Relaxed structures: P43212 ZnP2(001) on P3221 SiO2(01-11)

4 cells of ZnP2(001) on 3 of SiO2(01-11), with [010] along [10-1-1]; the film is strained by +2.6% and −4.0% in the plane and +0.6% along its normal. The learned potential PET-MAD placed the film on the substrate, for up to three pairs of terminations. DFT then relaxed up to 6 Å on each side of the interface, with the rest of the substrate held and the rest of the film rigid, and the same atoms of each slab alone.

The strained slab of P43212 ZnP2(001) alone (64 P and 32 Zn atoms), relaxed in r2SCAN+rVV10:
96
Lattice="7.311 6.8404 0 -7.311 6.8404 0 0 0 30.24" pbc="T T F"
P 2.179 2.564 6.785
P -1.477 5.984 6.786
P 5.834 5.984 6.784
P 2.179 9.405 6.785
Zn -0.119 2.607 7.198
Zn -3.775 6.028 7.198
Zn 3.537 6.028 7.197
Zn -0.119 9.449 7.197
P 2.531 4.217 8.213
P -1.219 4.35 8.174
P -1.125 7.637 8.213
P 6.186 7.636 8.213
P -4.875 7.77 8.174
P 2.437 7.771 8.174
P 2.531 11.057 8.213
P -1.219 11.191 8.174
P -3.001 3.791 9.389
P -6.657 7.212 9.389
P 0.655 7.212 9.388
P -3.001 10.632 9.389
Zn 0.668 4.866 9.544
Zn -2.988 8.286 9.545
Zn 4.323 8.286 9.544
Zn 0.667 11.706 9.545
Zn 0.57 1.448 11.447
Zn -3.086 4.868 11.447
Zn 4.225 4.868 11.447
Zn 0.57 8.288 11.447
P 0.576 3.792 11.606
P -3.079 7.212 11.607
P 4.232 7.212 11.606
P 0.576 10.632 11.606
P -1.225 4.284 12.805
P 2.353 4.263 12.772
P -4.881 7.704 12.805
P -1.302 7.684 12.772
P 2.43 7.704 12.805
P 6.009 7.684 12.772
P -1.225 11.124 12.805
P 2.353 11.104 12.772
P -0.763 5.979 14.038
P -4.419 9.4 14.038
P 2.892 9.4 14.038
P -0.763 12.82 14.038
Zn -1.997 2.56 14.206
Zn -5.652 5.98 14.206
Zn 1.659 5.98 14.206
Zn -1.997 9.4 14.206
Zn 1.661 2.423 16.027
Zn -1.995 5.843 16.027
Zn 5.316 5.843 16.027
Zn 1.661 9.263 16.027
P -0.756 2.415 16.197
P -4.412 5.835 16.197
P 2.899 5.835 16.197
P -0.756 9.255 16.197
P -1.213 4.128 17.422
P -4.868 7.548 17.422
P 2.443 7.548 17.422
P -1.213 10.968 17.422
P 2.352 4.133 17.463
P -1.304 7.553 17.463
P 6.007 7.553 17.463
P 2.352 10.974 17.463
P 0.587 4.612 18.627
P -3.069 8.032 18.627
P 4.242 8.032 18.627
P 0.587 11.452 18.627
Zn -3.072 3.532 18.789
Zn -6.727 6.952 18.789
Zn 0.584 6.952 18.789
Zn -3.072 10.373 18.789
Zn 0.642 3.529 20.679
Zn -3.013 6.949 20.679
Zn 4.298 6.949 20.679
Zn 0.642 10.369 20.679
P 0.63 1.201 20.83
P -3.025 4.622 20.83
P 4.286 4.622 20.83
P 0.63 8.042 20.83
P -1.248 4.049 22.041
P 2.504 4.163 22.003
P -4.904 7.469 22.041
P 2.407 7.469 22.041
P -1.151 7.583 22.003
P 6.16 7.583 22.003
P -1.248 10.889 22.041
P 2.504 11.003 22.003
Zn -0.14 5.781 23.028
Zn -3.795 9.201 23.028
Zn 3.516 9.201 23.028
Zn -0.14 12.622 23.028
P -1.498 2.404 23.422
P -5.153 5.824 23.422
P 2.158 5.824 23.422
P -1.498 9.244 23.422
